Relaxed point defects in Zn3BeSe4 (P-43m)

Each is one defect in a periodic cell, named by the atoms that it adds and removes. Nearby atoms may have rearranged, and its site needn't be the most stable one. Unless it was free, the lattice is the bulk crystal's, which may come from another functional.

W in place of one Zn atom (Be6Se24WZn17, charge -4, atomic moments summing to 1.8 μB), loosely relaxed in r2SCAN:
48
Lattice="-5.5407 -5.5407 5.5407 -5.5407 5.5407 5.5407 -5.5407 0 -11.0814" pbc="T T T"
Zn -7.866 0.612 -8.61
Se -6.743 0.976 -6.491
Zn -7.821 3.144 -6.204
Be -10.874 0.156 -5.707
Zn -8.462 -2.762 -5.578
Be -5.415 -0.214 -5.348
Se -9.633 1.465 -4.366
Se -9.926 -4.188 -4.226
Se -6.885 -1.449 -4.135
Se -4.234 1.293 -4.132
Zn -8.47 -0.028 -2.859
Zn -11.082 2.695 -2.868
W -11.698 -2.795 -2.741
Zn -2.779 0.017 -2.678
Zn -13.221 -0.665 -2.34
Se -9.905 -1.328 -1.357
Se -6.952 1.26 -1.394
Se -4.277 -1.334 -1.278
Se -12.37 1.367 -1.255
Se -9.74 4.153 -1.331
Zn -8.444 -2.752 -0.043
Be -5.715 -0.036 -0.02
Be -0.084 -0.007 -0.043
Be -11.055 0.063 0.046
Zn -8.29 2.736 -0.017
Se -4.501 1.267 1.213
Se -6.974 -1.358 1.323
Se -12.385 -1.246 1.333
Se -6.943 4.29 1.28
Se -9.724 1.325 1.369
Zn -13.949 0.055 2.686
Zn -5.57 2.84 2.681
Zn -11.105 -2.702 2.835
Zn -5.474 -2.736 2.751
Zn -11.102 2.696 2.846
Zn -8.364 -0.055 2.888
Se -4.102 -1.203 4.055
Se -6.866 1.401 4.145
Se -6.881 -4.165 4.219
Se -12.494 1.304 4.241
Se -4.417 4.312 4.186
Se -9.805 -1.338 4.329
Be -11.091 0.053 5.531
Zn -8.37 2.694 5.6
Zn -7.764 -3.213 6.308
Se -6.769 -0.981 6.527
Se -6.898 4.2 6.835
Se -9.795 1.266 6.883

W in place of one Zn atom (Be6Se24WZn17, charge -3, atomic moments summing to 2.6 μB), loosely relaxed in r2SCAN:
48
Lattice="-5.5407 -5.5407 5.5407 -5.5407 5.5407 5.5407 -5.5407 0 -11.0814" pbc="T T T"
Zn -7.921 0.532 -8.642
Se -6.802 0.989 -6.53
Zn -7.826 3.153 -6.116
Be -10.892 0.158 -5.709
Zn -8.439 -2.734 -5.605
Be -5.449 -0.188 -5.359
Se -9.645 1.459 -4.362
Se -9.87 -4.2 -4.241
Se -6.896 -1.432 -4.143
Se -4.252 1.298 -4.141
Zn -8.458 -0.004 -2.862
Zn -11.075 2.697 -2.862
W -11.683 -2.8 -2.758
Zn -2.796 0.011 -2.688
Zn -13.23 -0.64 -2.325
Se -6.951 1.27 -1.386
Se -9.87 -1.315 -1.336
Se -4.284 -1.331 -1.282
Se -12.361 1.361 -1.254
Se -9.762 4.164 -1.321
Zn -8.421 -2.763 -0.014
Be -5.705 -0.037 -0.023
Zn -8.293 2.748 -0.014
Be -11.045 0.075 0.06
Se -4.487 1.284 1.219
Se -6.966 -1.352 1.328
Se -12.374 -1.234 1.347
Se -6.941 4.293 1.282
Se -9.722 1.337 1.372
Zn -5.473 -2.74 2.737
Zn -13.936 0.043 2.734
Zn -5.607 2.83 2.686
Zn -11.099 -2.707 2.848
Zn -11.108 2.708 2.838
Zn -8.37 -0.058 2.885
Se -4.118 -1.202 4.052
Se -6.861 -4.193 4.213
Se -12.482 1.311 4.249
Se -6.878 1.395 4.155
Se -4.38 4.277 4.173
Se -9.797 -1.343 4.331
Be -11.079 0.048 5.536
Be -5.596 5.518 5.481
Zn -8.387 2.7 5.593
Zn -7.787 -3.226 6.247
Se -6.793 -0.997 6.533
Se -6.876 4.2 6.814
Se -9.784 1.263 6.888

W in place of one Zn atom (Be6Se24WZn17, charge -1, atomic moments summing to 3.9 μB), loosely relaxed in r2SCAN:
48
Lattice="-5.5407 -5.5407 5.5407 -5.5407 5.5407 5.5407 -5.5407 0 -11.0814" pbc="T T T"
Zn -8.269 -0.014 -8.343
Se -6.884 1.083 -6.681
Zn -8.214 2.799 -5.615
Zn -8.362 -2.786 -5.535
Be -5.517 -0.125 -5.437
Se -9.727 1.367 -4.262
Se -9.809 -4.25 -4.244
Se -6.882 -1.393 -4.161
Se -4.238 1.291 -4.205
W -11.587 -2.781 -2.852
Zn -13.819 0.013 -2.765
Zn -8.38 -0.036 -2.77
Zn -2.775 -0.003 -2.757
Zn -11.08 2.749 -2.784
Se -9.852 -1.34 -1.342
Se -4.235 -1.33 -1.309
Se -12.392 1.328 -1.295
Se -6.87 1.286 -1.337
Se -9.759 4.186 -1.301
Zn -8.376 -2.774 -0.043
Be -11.069 -0.004 -0.002
Be -5.572 -0.017 -0.013
Zn -8.303 2.728 -0.005
Se -12.377 -1.303 1.323
Se -6.895 -1.33 1.29
Se -9.756 1.295 1.331
Se -4.248 1.273 1.306
Se -6.873 4.241 1.286
Zn -13.888 -0.001 2.746
Zn -5.513 2.817 2.697
Zn -11.073 -2.759 2.794
Zn -5.568 -2.756 2.752
Zn -8.325 -0.038 2.796
Zn -11.08 2.72 2.801
Se -6.848 1.391 4.124
Se -6.836 -4.249 4.215
Se -4.234 -1.309 4.188
Se -12.418 1.29 4.234
Se -9.738 -1.362 4.275
Be -5.466 0.152 5.408
Be -11.075 -0.011 5.525
Zn -8.313 2.744 5.532
Zn -8.158 -2.84 5.706
Se -6.876 -1.006 6.632
Se -9.797 1.329 6.849
Se -6.84 4.2 6.819
Se -9.743 -1.318 9.732
Be -11.056 -0.022 11.053

W in place of one Zn atom (Be6Se24WZn17, charge +1, atomic moments summing to 2.5 μB), loosely relaxed in r2SCAN:
48
Lattice="-5.5407 -5.5407 5.5407 -5.5407 5.5407 5.5407 -5.5407 0 -11.0814" pbc="T T T"
Se -6.862 1.331 -6.765
Zn -8.266 -2.72 -5.62
Be -5.507 -0.019 -5.467
Zn -8.356 2.82 -5.462
Se -9.76 -4.258 -4.36
Se -6.863 -1.324 -4.212
Se -9.776 1.296 -4.213
Se -4.233 1.312 -4.182
W -11.024 -2.789 -2.769
Zn -13.843 -0.009 -2.775
Zn -8.315 -0.012 -2.761
Zn -2.77 -0.038 -2.773
Zn -11.078 2.784 -2.77
Zn -5.53 -2.759 -2.741
Zn -5.563 2.768 -2.741
Se -4.222 -1.313 -1.296
Se -12.386 1.304 -1.323
Se -6.873 1.297 -1.302
Se -9.786 4.239 -1.296
Se -9.794 -1.286 -1.185
Be -5.54 -0.007 0
Zn -8.313 2.773 -0.001
Zn -8.276 -2.818 0.073
Be -11.135 0.064 0.096
Se -6.846 -1.309 1.322
Se -9.766 1.34 1.339
Se -4.221 1.314 1.303
Se -6.853 4.223 1.299
Se -12.421 -1.288 1.359
Zn -5.511 -2.777 2.74
Zn -2.743 0.012 2.73
Zn -5.546 2.766 2.741
Zn -13.873 0.013 2.81
Zn -8.308 0.001 2.772
Se -6.85 -4.228 4.178
Se -9.773 -1.307 4.221
Se -4.201 -1.289 4.186
Se -12.398 1.321 4.236
Se -6.846 1.322 4.216
Se -4.214 4.202 4.198
Be -5.587 5.495 5.44
Zn -8.345 -2.821 5.467
Be -11.082 -0.006 5.541
Be -5.494 0.035 5.473
Zn -8.303 2.769 5.537
Se -6.831 -1.331 6.774
Se -9.744 1.296 6.84
Se -6.835 4.232 6.836

W in place of one Zn atom (Be12Se48WZn35, charge +3, atomic moments summing to 0.9 μB), relaxed in r2SCAN:
96
Lattice="5.5407 11.0814 5.5407 5.5407 5.5407 -11.0814 -5.5407 11.0814 -5.5407" pbc="T T T"
Se 1.288 17.969 -15.277
Zn 2.873 16.556 -13.732
Se 1.327 15.288 -12.387
Se 4.23 23.477 -12.365
Zn 2.826 13.848 -11.059
Be 0.127 16.542 -10.989
Zn 2.895 19.284 -10.987
Se 1.333 12.392 -9.778
Se -1.295 15.312 -9.779
Se 4.251 15.325 -9.766
Se 4.221 20.872 -9.765
Se 6.848 23.47 -9.76
Se 4.289 9.739 -9.726
Se 1.325 17.948 -9.746
W 5.556 8.307 -8.307
Zn 0.019 13.859 -8.297
Zn 5.564 13.901 -8.299
Zn 2.813 16.627 -8.288
Zn 0.014 19.401 -8.259
Zn 5.551 19.391 -8.319
Zn 2.757 22.162 -8.293
Zn 5.539 24.893 -8.296
Zn 2.679 11.189 -8.19
Se 4.271 6.896 -6.875
Se 6.82 9.745 -6.887
Se 1.331 15.322 -6.858
Se 6.871 20.875 -6.853
Se 1.264 9.785 -6.848
Se -1.329 12.391 -6.844
Se 4.243 12.423 -6.85
Se 6.869 15.333 -6.84
Se 4.243 17.955 -6.846
Se 1.324 20.858 -6.84
Se 4.238 23.46 -6.846
Zn -2.649 13.984 -5.627
Be 10.982 16.553 -5.601
Zn 8.198 19.282 -5.646
Zn 2.789 24.918 -5.551
Be -0.017 11.11 -5.504
Be 5.441 11.148 -5.466
Zn 8.285 13.848 -5.545
Zn 2.769 13.887 -5.512
Be 0.052 16.643 -5.537
Be 5.52 16.618 -5.548
Zn 2.779 19.398 -5.536
Be 5.533 22.149 -5.524
Zn 2.664 8.439 -5.439
Se 1.331 6.85 -4.233
Se -1.333 9.774 -4.223
Se 4.235 9.769 -4.198
Se 1.328 12.397 -4.23
Se 6.852 12.378 -4.239
Se -1.251 15.319 -4.211
Se 4.242 15.316 -4.218
Se 9.772 15.291 -4.213
Se 1.336 17.945 -4.216
Se 6.808 17.954 -4.22
Se 4.213 20.871 -4.217
Zn 8.215 16.551 -2.877
Zn -2.653 16.727 -2.867
Zn -2.75 5.542 -2.792
Zn 2.821 5.574 -2.771
Zn 0.022 8.324 -2.76
Zn 0.072 13.866 -2.756
Zn 5.549 13.854 -2.773
Zn 2.789 16.631 -2.764
Zn 0.008 19.387 -2.774
Zn 5.484 19.41 -2.764
Zn 2.737 22.169 -2.772
Zn 2.776 11.122 -2.735
Se 1.33 4.235 -1.337
Se -1.286 6.836 -1.305
Se 4.251 6.854 -1.289
Se 1.337 9.767 -1.305
Se -1.244 12.401 -1.306
Se 4.258 12.408 -1.306
Se 1.338 15.325 -1.303
Se 6.88 15.322 -1.304
Se 4.227 17.948 -1.297
Se 1.301 20.862 -1.289
Be 0.127 5.616 -0.066
Zn 2.818 8.345 0.004
Be 0.053 11.072 0.023
Be 5.556 11.088 0.004
Zn 2.792 13.859 -0.008
Be 0.021 16.607 0.001
Be 5.539 16.632 -0.013
Zn 2.749 19.379 0.01
Se 1.328 6.881 1.323
Se 4.253 9.787 1.331
Se 1.335 12.412 1.312
Se 6.86 12.41 1.307
Se 4.246 15.323 1.303
Zn 5.548 13.862 2.732
Zn 2.77 11.082 2.752
Se 4.242 12.409 4.218

Ti in place of one Zn atom (Be6Se24TiZn17, atomic moments summing to 1.6 μB), loosely relaxed in r2SCAN:
48
Lattice="-5.5407 -5.5407 5.5407 -5.5407 5.5407 5.5407 -5.5407 0 -11.0814" pbc="T T T"
Se -6.904 1.228 -6.776
Zn -8.298 -2.774 -5.563
Be -5.548 -0.043 -5.494
Zn -8.321 2.768 -5.518
Se -9.718 -4.311 -4.304
Se -6.868 -1.338 -4.193
Se -9.776 1.313 -4.221
Se -4.225 1.301 -4.22
Ti -11.081 -2.771 -2.769
Zn -8.293 0.03 -2.757
Zn -2.767 -0.008 -2.77
Zn -11.077 2.777 -2.77
Zn -5.545 -2.769 -2.734
Se -4.225 -1.308 -1.305
Se -12.384 1.314 -1.32
Se -6.834 1.328 -1.302
Se -9.771 4.22 -1.298
Se -9.718 -1.235 -1.231
Zn -8.299 -2.767 0.031
Be -11.077 0.043 0.041
Be -5.53 0.004 0.004
Zn -8.307 2.768 0.002
Se -12.38 -1.319 1.313
Se -6.844 -1.3 1.325
Se -9.767 1.342 1.342
Se -4.203 1.309 1.303
Se -6.852 4.231 1.305
Zn -5.528 2.768 2.732
Zn -11.07 -2.769 2.767
Zn -5.545 -2.769 2.772
Zn -13.842 -0.035 2.775
Zn -8.309 0.009 2.77
Zn -2.777 -0.036 2.767
Se -6.85 -4.237 4.221
Se -9.776 -1.299 4.215
Se -4.238 -1.321 4.23
Se -12.412 1.309 4.237
Se -6.85 1.344 4.2
Se -4.211 4.201 4.195
Zn -8.32 -2.765 5.505
Be -11.088 0.005 5.539
Be -5.542 0.042 5.5
Zn -8.31 2.769 5.536
Be -5.532 5.497 5.496
Se -6.902 -1.236 6.773
Se -9.781 1.329 6.844
Se -6.847 4.218 6.842
Zn -8.325 0.028 8.3

Ti in place of one Zn atom (Be6Se24TiZn17, charge -2, atomic moments summing to 1.6 μB), loosely relaxed in r2SCAN:
48
Lattice="-5.5407 -5.5407 5.5407 -5.5407 5.5407 5.5407 -5.5407 0 -11.0814" pbc="T T T"
Zn -7.676 0.62 -8.769
Se -6.849 1.185 -6.54
Zn -8.422 -2.706 -5.593
Zn -8.276 2.793 -5.477
Be -5.535 -0.077 -5.36
Se -9.761 -4.312 -4.325
Se -9.774 1.369 -4.227
Se -6.909 -1.393 -4.144
Se -4.255 1.301 -4.114
Ti -11.374 -2.865 -2.87
Zn -8.407 -0.031 -2.778
Zn -2.778 -0.01 -2.713
Zn -11.112 2.775 -2.749
Se -6.954 1.297 -1.353
Se -9.857 -1.319 -1.291
Se -4.272 -1.339 -1.303
Se -12.43 1.349 -1.284
Se -9.795 4.229 -1.269
Zn -8.415 -2.785 0.032
Be -11.115 0.027 0.023
Be -5.686 -0.038 -0.025
Zn -8.33 2.76 0.014
Se -4.403 1.211 1.184
Se -6.96 -1.343 1.326
Se -9.793 1.314 1.335
Se -6.895 4.252 1.302
Se -12.384 -1.283 1.375
Zn -5.512 2.732 2.623
Zn -5.517 -2.665 2.812
Zn -13.895 0.022 2.771
Zn -8.394 -0.045 2.839
Zn -11.114 2.722 2.818
Zn -11.065 -2.71 2.892
Se -4.152 -1.186 4.122
Se -6.864 1.381 4.122
Se -6.747 -4.299 4.162
Se -9.744 -1.34 4.346
Se -12.464 1.317 4.262
Be -5.467 0.105 5.391
Be -5.436 5.411 5.403
Be -11.094 -0.01 5.51
Zn -8.323 2.733 5.519
Zn -7.666 -3.252 6.171
Se -6.84 -1.012 6.686
Se -9.826 1.364 6.844
Se -6.789 4.161 6.756
Zn -8.301 0.079 8.244
Se -9.657 -1.407 9.637

Ti in place of one Zn atom (Be6Se24TiZn17, charge -4), loosely relaxed in r2SCAN:
48
Lattice="-5.5407 -5.5407 5.5407 -5.5407 5.5407 5.5407 -5.5407 0 -11.0814" pbc="T T T"
Zn -8.255 0.022 -8.216
Se -6.739 1.406 -6.868
Se -9.715 -1.306 -6.795
Be -5.389 0.082 -5.579
Zn -8.214 2.787 -5.475
Zn -8.426 -2.741 -4.848
Se -10.234 -4.628 -4.535
Se -6.581 -1.124 -4.214
Se -9.816 1.378 -4.25
Se -12.265 -1.32 -4.142
Zn -8.938 -0.756 -3.437
Ti -10.341 -2.899 -2.881
Zn -2.797 0.008 -2.885
Zn -5.504 -2.683 -2.721
Zn -5.634 2.842 -2.697
Zn -13.716 -0.027 -2.635
Zn -11.063 2.767 -2.601
Se -9.646 4.286 -1.366
Se -4.131 -1.26 -1.278
Se -6.826 1.275 -1.33
Se -9.751 -1.068 -1.108
Se -12.508 1.434 -1.108
Zn -8.92 -3.46 -0.816
Zn -8.316 2.71 -0.112
Be -5.53 0.06 0.022
Be -11.167 0.082 0.107
Se -6.808 -1.317 1.233
Se -4.129 1.308 1.311
Se -6.833 4.182 1.286
Se -9.743 -4.101 1.353
Se -12.499 -1.146 1.448
Se -9.752 1.375 1.378
Zn -13.745 0.962 2.629
Zn -5.499 -2.647 2.739
Zn -8.256 -0.055 2.666
Zn -5.536 2.686 2.7
Se -6.896 -4.242 4.091
Se -6.886 1.291 4.191
Se -4.238 4.093 4.157
Se -9.649 -1.345 4.257
Se -12.033 1.349 4.446
Be -5.843 5.244 5.293
Be -5.54 0.028 5.526
Zn -8.17 -2.762 5.59
Be -10.909 -0.063 5.627
Zn -8.396 2.654 5.553
Se -6.973 4.072 6.878
Se -9.697 1.23 7.007

Ti in place of one Zn atom (Be6Se24TiZn17, charge -3, atomic moments summing to 0.8 μB), loosely relaxed in r2SCAN:
48
Lattice="-5.5407 -5.5407 5.5407 -5.5407 5.5407 5.5407 -5.5407 0 -11.0814" pbc="T T T"
Zn -8.231 0.043 -8.273
Se -6.77 1.331 -6.81
Be -5.457 -0.008 -5.472
Zn -8.206 2.804 -5.462
Zn -8.676 -2.453 -5.051
Se -9.852 -4.542 -4.499
Se -9.794 1.349 -4.262
Se -12.312 -1.288 -4.209
Se -6.654 -1.252 -4.153
Se -4.192 1.375 -4.223
Se -12.399 4.16 -4.215
Zn -8.975 -0.76 -3.31
Zn -2.724 0.031 -2.868
Ti -10.564 -2.841 -2.823
Zn -5.436 -2.717 -2.69
Zn -13.722 0.013 -2.671
Zn -11.081 2.695 -2.666
Zn -5.588 2.795 -2.729
Se -6.816 1.254 -1.354
Se -4.104 -1.241 -1.291
Se -9.732 4.18 -1.264
Se -9.843 -1.048 -1.055
Se -12.527 1.464 -1.147
Zn -8.883 -3.311 -0.823
Zn -8.219 2.672 -0.057
Be -5.519 0.049 -0.003
Be -11.242 0.132 0.156
Se -6.813 -1.338 1.183
Se -4.124 1.317 1.292
Se -6.788 4.212 1.27
Se -9.728 1.369 1.376
Se -12.499 -1.198 1.491
Zn -8.228 -0.075 2.643
Zn -5.513 -2.687 2.669
Zn -5.502 2.722 2.691
Zn -14.113 0.428 3.067
Se -6.806 -4.231 4.139
Se -9.639 -1.35 4.21
Se -4.24 -1.239 4.186
Se -6.876 1.331 4.151
Se -4.184 4.118 4.153
Se -12.087 1.294 4.335
Be -5.638 5.351 5.364
Zn -8.194 -2.763 5.545
Be -5.565 0.076 5.488
Zn -8.308 2.739 5.535
Be -10.89 -0.036 5.564
Se -9.658 1.281 6.925

Ti in place of one Zn atom (Be6Se24TiZn17, charge -1, atomic moments summing to 2.1 μB), loosely relaxed in r2SCAN:
48
Lattice="-5.5407 -5.5407 5.5407 -5.5407 5.5407 5.5407 -5.5407 0 -11.0814" pbc="T T T"
Se -6.958 1.143 -6.693
Zn -8.319 -2.771 -5.555
Be -5.545 -0.062 -5.462
Zn -8.301 2.794 -5.534
Se -9.72 -4.303 -4.326
Se -6.879 -1.354 -4.172
Se -9.767 1.328 -4.232
Se -4.22 1.311 -4.22
Zn -13.811 -0.001 -2.809
Zn -2.768 0.006 -2.769
Zn -11.07 2.768 -2.774
Ti -11.163 -2.896 -2.7
Zn -5.556 -2.778 -2.727
Zn -8.341 0 -2.747
Se -9.763 -1.251 -1.267
Se -4.226 -1.305 -1.306
Se -12.375 1.319 -1.321
Se -6.83 1.332 -1.316
Se -9.768 4.227 -1.299
Zn -8.332 -2.734 -0.013
Be -11.057 0.032 0.019
Be -5.53 0.022 0.001
Zn -8.304 2.771 -0.01
Se -12.368 -1.307 1.315
Se -6.85 -1.291 1.312
Se -4.193 1.315 1.299
Se -9.763 1.352 1.343
Se -6.851 4.24 1.303
Zn -13.861 -0.012 2.745
Zn -5.524 2.772 2.727
Zn -11.061 -2.757 2.772
Zn -5.552 -2.762 2.762
Zn -8.305 0.024 2.77
Zn -2.778 -0.049 2.769
Se -6.855 -4.227 4.22
Se -9.762 -1.291 4.226
Se -4.249 -1.323 4.224
Se -12.42 1.307 4.242
Se -6.848 1.356 4.195
Zn -8.276 -2.722 5.547
Be -11.083 0.019 5.537
Be -5.539 0.037 5.511
Zn -8.307 2.777 5.539
Se -6.827 -1.245 6.79
Se -9.776 1.331 6.847
Se -6.837 4.226 6.833
Se -9.743 -1.332 9.716
Be -11.052 -0.032 11.024

Ti in place of one Zn atom (Be6Se24TiZn17, charge +1, atomic moments summing to 0.9 μB), loosely relaxed in r2SCAN:
48
Lattice="-5.5407 -5.5407 5.5407 -5.5407 5.5407 5.5407 -5.5407 0 -11.0814" pbc="T T T"
Se -6.859 1.269 -6.815
Zn -8.29 -2.739 -5.564
Be -5.508 -0.038 -5.494
Zn -8.33 2.803 -5.513
Se -9.77 -4.266 -4.263
Se -6.848 -1.329 -4.207
Se -9.759 1.319 -4.224
Se -4.231 1.311 -4.211
Ti -11.084 -2.761 -2.764
Zn -8.277 0.021 -2.783
Zn -2.768 -0.01 -2.77
Zn -11.076 2.783 -2.77
Zn -5.536 2.773 -2.753
Se -9.762 -1.273 -1.256
Se -4.22 -1.306 -1.306
Se -12.402 1.323 -1.316
Se -6.851 1.311 -1.307
Se -9.766 4.218 -1.297
Zn -8.277 -2.812 0.04
Be -5.535 -0.003 -0.003
Be -11.112 0.055 0.05
Zn -8.303 2.761 0.008
Se -12.391 -1.308 1.323
Se -6.854 -1.306 1.309
Se -9.765 1.324 1.33
Se -4.226 1.313 1.317
Se -6.86 4.236 1.303
Zn -2.785 -0.039 2.729
Zn -5.555 2.779 2.743
Zn -5.537 -2.768 2.752
Zn -13.834 -0.034 2.809
Zn -8.307 -0.002 2.771
Zn -11.061 2.774 2.795
Se -6.845 -4.226 4.213
Se -9.764 -1.305 4.23
Se -4.226 -1.312 4.22
Se -12.392 1.31 4.225
Se -6.847 1.327 4.211
Se -4.229 4.212 4.21
Zn -8.34 -2.81 5.5
Be -11.082 -0.003 5.545
Be -5.506 0.053 5.49
Zn -8.314 2.762 5.526
Be -5.573 5.502 5.495
Se -6.853 -1.274 6.801
Se -9.764 1.314 6.846
Se -6.85 4.213 6.839
Zn -8.339 0.024 8.325

Ti in place of one Zn atom (Be12Se48TiZn35, charge +2), relaxed in r2SCAN:
96
Lattice="5.5407 11.0814 5.5407 5.5407 5.5407 -11.0814 -5.5407 11.0814 -5.5407" pbc="T T T"
Se 1.307 17.959 -15.294
Zn 2.825 16.578 -13.774
Se 1.319 15.296 -12.38
Se 4.221 23.479 -12.383
Be -0.002 11.077 -11.071
Zn -2.755 13.851 -11.094
Zn 2.809 13.851 -11.062
Be 0.073 16.577 -11.019
Zn 2.84 19.332 -11.023
Se 1.324 12.399 -9.771
Se -1.304 15.318 -9.769
Se 4.238 15.328 -9.763
Se 4.224 20.865 -9.762
Se 6.843 23.472 -9.763
Se 4.246 9.757 -9.743
Se 1.317 17.941 -9.748
Ti 5.546 8.315 -8.309
Zn 0.012 13.864 -8.301
Zn 5.55 13.894 -8.301
Zn 2.79 16.623 -8.29
Zn 0.009 19.408 -8.279
Zn 5.545 19.391 -8.307
Zn 2.755 22.161 -8.295
Zn 5.535 24.922 -8.308
Zn 2.717 11.154 -8.235
Se 4.241 6.884 -6.859
Se 6.843 9.762 -6.874
Se -1.327 12.41 -6.85
Se 1.316 15.321 -6.852
Se 6.866 20.87 -6.854
Se 4.236 23.468 -6.853
Se 1.273 9.791 -6.848
Se 4.236 12.425 -6.844
Se 6.858 15.333 -6.847
Se 4.234 17.946 -6.848
Se 1.313 20.86 -6.834
Zn -2.711 13.942 -5.597
Be 11.009 16.572 -5.596
Zn 8.259 19.339 -5.598
Be 0.003 5.557 -5.55
Zn 2.709 8.404 -5.483
Be -0.019 11.113 -5.517
Be 5.47 11.14 -5.48
Zn 8.284 13.848 -5.548
Zn 2.764 13.885 -5.52
Be 0.026 16.645 -5.544
Be 5.524 16.622 -5.544
Zn 2.771 19.393 -5.537
Se 1.319 6.872 -4.231
Se -1.327 9.777 -4.227
Se 4.225 9.784 -4.2
Se 1.314 12.411 -4.227
Se 6.845 12.391 -4.226
Se -1.278 15.322 -4.226
Se 4.228 15.322 -4.219
Se 9.759 15.304 -4.228
Se 1.318 17.946 -4.222
Se 6.823 17.956 -4.231
Se 4.215 20.866 -4.224
Zn -2.754 5.543 -2.788
Zn 2.804 5.585 -2.777
Zn 0.015 8.338 -2.763
Zn 0.038 13.87 -2.761
Zn 5.528 13.861 -2.767
Zn 2.771 16.633 -2.767
Zn 8.25 16.595 -2.837
Zn -2.71 16.695 -2.84
Zn -0.004 19.391 -2.778
Zn 5.503 19.407 -2.767
Zn 2.753 22.172 -2.773
Zn 2.766 11.127 -2.746
Se 1.32 4.249 -1.342
Se -1.293 6.852 -1.312
Se 4.241 6.87 -1.301
Se 1.324 9.783 -1.313
Se -1.275 12.399 -1.309
Se 4.242 12.41 -1.304
Se 1.327 15.322 -1.304
Se 6.866 15.322 -1.313
Se 4.225 17.948 -1.304
Se 1.303 20.859 -1.306
Be 0.086 5.607 -0.055
Zn 2.795 8.347 -0.009
Be 0.028 11.08 0.017
Be 5.544 11.093 0.007
Zn 2.778 13.856 0
Be 0.005 16.616 -0.002
Zn 2.751 19.386 0.007
Se 1.316 6.891 1.309
Se 4.239 9.781 1.32
Se 1.319 12.408 1.317
Se 6.863 12.409 1.303
Se 4.241 15.324 1.299
Zn 5.545 13.859 2.74
Zn 2.764 11.079 2.756
Se 4.234 12.405 4.213

Mo in place of one Zn atom (Be6MoSe24Zn17, charge +4), loosely relaxed in r2SCAN:
48
Lattice="-5.5407 -5.5407 5.5407 -5.5407 5.5407 5.5407 -5.5407 0 -11.0814" pbc="T T T"
Se -6.824 1.391 -6.916
Zn -8.179 -2.621 -5.64
Be -5.357 -0.077 -5.442
Zn -8.437 2.921 -5.439
Se -9.801 -4.143 -4.16
Se -12.378 -1.369 -4.164
Se -6.774 -1.3 -4.24
Se -9.751 1.303 -4.224
Se -4.223 1.346 -4.205
Zn -8.171 0.078 -2.873
Mo -11.078 -2.744 -2.762
Zn -2.767 -0.034 -2.769
Zn -11.075 2.781 -2.776
Zn -5.547 2.764 -2.718
Se -9.789 -1.353 -1.355
Se -4.212 -1.309 -1.309
Se -12.401 1.317 -1.316
Se -6.866 1.297 -1.295
Se -9.76 4.212 -1.319
Be -0.176 -0.078 -0.097
Be -5.548 -0.031 -0.026
Zn -8.294 2.758 0.02
Zn -8.162 -2.906 0.106
Be -11.191 0.115 0.116
Se -12.391 -1.31 1.323
Se -6.851 -1.305 1.299
Se -9.744 1.288 1.303
Se -4.295 1.316 1.322
Se -6.867 4.232 1.309
Zn -2.888 -0.089 2.621
Zn -5.53 -2.774 2.712
Zn -8.312 -0.045 2.77
Zn -11 2.762 2.778
Zn -5.618 2.762 2.761
Zn -13.727 -0.092 2.92
Se -6.847 -4.195 4.203
Se -9.768 -1.309 4.241
Se -4.225 -1.312 4.22
Se -12.323 1.316 4.22
Se -6.874 1.286 4.238
Se -4.306 4.238 4.24
Zn -8.459 -2.917 5.42
Be -5.412 0.128 5.411
Zn -8.328 2.755 5.518
Be -11.073 -0.031 5.565
Se -9.754 1.297 6.837
Se -6.859 4.212 6.858
Zn -8.451 0.096 8.428

Mo in place of one Zn atom (Be6MoSe24Zn17, charge +2, atomic moments summing to 1.8 μB), loosely relaxed in r2SCAN:
48
Lattice="-5.5407 -5.5407 5.5407 -5.5407 5.5407 5.5407 -5.5407 0 -11.0814" pbc="T T T"
Se -6.883 1.309 -6.854
Zn -8.252 -2.697 -5.59
Be -11.016 0.059 -5.597
Be -5.454 -0.028 -5.499
Zn -8.37 2.843 -5.49
Se -9.744 -4.224 -4.218
Se -6.814 -1.308 -4.236
Se -9.758 1.314 -4.223
Se -4.226 1.322 -4.207
Mo -11.085 -2.755 -2.762
Zn -2.769 -0.025 -2.771
Zn -8.226 0.05 -2.825
Zn -11.079 2.788 -2.771
Zn -5.535 2.775 -2.745
Se -9.736 -1.307 -1.302
Se -4.22 -1.313 -1.31
Se -12.401 1.318 -1.313
Se -6.852 1.312 -1.306
Se -9.763 4.216 -1.304
Be -5.543 -0.015 -0.013
Be -0.086 -0.025 -0.041
Zn -8.297 2.762 0.012
Zn -8.235 -2.853 0.064
Be -11.139 0.057 0.055
Se -12.394 -1.306 1.321
Se -6.854 -1.309 1.304
Se -9.754 1.298 1.305
Se -4.262 1.316 1.317
Se -6.858 4.229 1.31
Zn -5.537 -2.772 2.741
Zn -2.826 -0.054 2.683
Zn -8.307 -0.019 2.769
Zn -11.035 2.765 2.772
Zn -5.582 2.77 2.768
Zn -13.793 -0.052 2.857
Se -6.854 -4.216 4.208
Se -9.762 -1.307 4.235
Se -4.225 -1.308 4.219
Se -12.355 1.314 4.225
Se -6.859 1.298 4.234
Se -4.263 4.235 4.239
Zn -8.383 -2.848 5.476
Zn -8.318 2.761 5.522
Be -11.075 -0.015 5.555
Se -6.88 -1.307 6.846
Se -9.761 1.31 6.843
Se -6.855 4.215 6.844
Zn -8.387 0.053 8.369
